Relaxed surfaces of ScP3O9 (P-1)

Miller indices refer to the conventional cell with roughly a = 5.2 Å, b = 7.3 Å, c = 10.7 Å, alpha = 98.5°, beta = 92.1°, gamma = 92.2°. A slab's termination, or an adsorbate's site, needn't be the most stable one. Unless it was free, the lattice is the bulk crystal's, which may come from another functional.

A (11-1) slab (54 O, 18 P and 6 Sc atoms), relaxed in r2SCAN with the first 32 atoms held:
78
Lattice="8.9472 0 0 -4.2317 11.012 0 0 0 28.2975" pbc="T T F"
O 4.886 4.125 11.915
O 1.185 10.864 11.855
O 4.752 7.488 12.061
O -0.983 6.687 12.241
O 2.583 3.311 12.447
O -1.117 10.05 12.387
P -2.655 10.237 12.802
O 7.14 4.364 12.856
O 1.304 0.667 13.046
P 0.188 10.767 12.952
P -1.447 5.843 13.38
O 4.049 1.016 13.662
O -2.992 9.263 13.881
O 0.65 9.678 14.015
Sc 2.351 2.109 14.149
Sc 4.709 7.615 14.149
O 3.036 8.883 14.076
O 6.382 6.347 14.222
O -0.18 5.552 14.282
O 3.463 5.967 14.417
O 0.653 3.202 14.635
P 1.917 9.387 14.917
O 3.398 3.55 15.252
P 0.283 4.463 15.345
O 2.277 10.866 15.441
P 3.126 4.993 15.495
O 2.119 0.907 15.851
O 1.588 5.18 15.91
O 1.454 8.543 16.057
O 4.666 7.742 16.237
O 8.764 0.093 16.383
O -0.715 4.366 16.443
O 4.278 9.536 7.753
O 2.101 4.008 8.055
O -0.421 8.047 8.45
O 1.976 8.794 8.567
P 3.333 9.6 8.848
P 0.516 8.946 9.235
P 1.862 4.672 9.314
O 0.252 10.454 9.258
O 2.944 10.956 9.449
O 0.71 5.446 9.778
O -2.731 7.885 10.044
O 3.81 8.713 10.144
Sc 5.586 0.881 10.164
Sc -0.952 6.9 10.157
O 2.991 4.606 10.383
O 6.796 5.033 10.433
O 3.936 2.244 10.513
O 0.503 8.31 10.631
P 5.114 8.382 10.919
O 6.661 2.564 11.081
P 3.592 3.427 11.357
P 6.449 3.997 11.444
O -3.392 9.838 11.464
O 3.862 5.392 16.834
P 7.2 0.221 16.853
P 1.11 0.791 16.94
O 6.988 1.654 17.216
P 4.304 6.848 17.379
O -0.033 6.92 17.666
O 0.766 1.974 17.784
O 2.622 10.197 17.865
O -2.521 10.624 17.914
Sc -0.884 3.337 18.134
Sc 1.422 8.33 18.14
O 5.607 6.517 18.153
O 3.201 7.345 18.254
O -0.239 9.784 18.52
O 6.474 4.274 18.849
O 0.218 4.776 19.04
P -1.391 10.558 18.983
P -0.046 6.284 19.062
P 6.084 5.63 19.449
O -1.506 6.436 19.731
O 0.892 7.183 19.847
O 2.601 0.21 20.243
O 5.14 5.694 20.544

A (1-11) slab (54 O, 18 P and 6 Sc atoms), relaxed in r2SCAN with the first 32 atoms held:
78
Lattice="8.5927 0 0 3.993 11.294 0 0 0 27.1315" pbc="T T F"
O 7.954 6.52 11.392
O 4.854 4.825 11.507
O 9.881 8.158 11.522
O 8.356 2.164 11.568
O 7.321 10.125 11.553
O 5.255 0.468 11.683
P 8.19 10.893 12.495
P 5.455 4.638 12.855
P 7.966 6.056 12.927
O 8.637 4.728 13.032
O 6.18 3.365 13.134
O 3.349 0.767 13.163
O 6.403 5.894 13.189
O 11.803 9.678 13.358
O 8.914 10.126 13.542
Sc 8.141 2.777 13.566
O 2.769 6.722 13.589
Sc 10.138 8.424 13.566
O 8.472 7.17 13.774
O 5.279 10.953 13.943
O 1.509 2.189 13.997
O 4.341 4.786 13.968
O 7.645 0.825 14.1
P 12.31 10.792 14.204
P 2.235 0.916 14.276
P 3.493 5.955 14.636
O 2.434 5.085 15.448
O 2.835 0.728 15.625
O 7.927 3.39 15.563
O 4.361 6.723 15.578
O 10.394 8.69 15.61
O 3.728 10.327 15.74
O 2.19 1.688 7.509
O 10.54 6.481 7.459
O 5.661 8.518 8.221
P 1.45 1.223 8.656
P 2.531 6.202 8.756
O 3.207 4.858 9.033
O 5.664 6.077 9.009
O 8.854 2.116 9.085
O 3.549 7.369 9.249
P 5.154 7.501 9.243
O 8.609 11.031 9.324
O 1.604 0.012 9.471
O 8.35 8.088 9.504
Sc 5.025 4.287 9.598
Sc 6.889 9.488 9.632
O 6.789 1.007 9.882
O 4.572 2.213 9.936
O 6.999 3.529 9.862
O 10.003 6.224 9.958
P 5.185 0.852 10.114
P 7.699 2.272 10.233
P 9.08 7.335 10.568
O 5.602 8.123 10.566
O 6.081 8.725 16.566
P 11.196 9.513 16.563
P 8.583 3.282 16.898
P 2.505 4.702 17.017
O 3.117 3.341 17.196
O 9.494 4.547 17.249
O 10.272 10.624 17.174
O 9.284 2.025 17.269
Sc 2.664 1.267 17.533
Sc 4.793 7.359 17.499
O 3.333 8.759 17.628
O 6.086 5.542 17.661
O 3.074 5.816 17.808
P 6.529 9.347 17.889
O 8.133 9.479 17.882
O 7.429 3.438 18.047
O 4.482 0.695 18.099
O 6.019 10.771 18.122
P 9.152 10.645 18.375
P 6.239 4.331 18.476
O 6.021 8.33 18.911
O 5.5 3.865 19.623
O 9.736 10.367 19.672
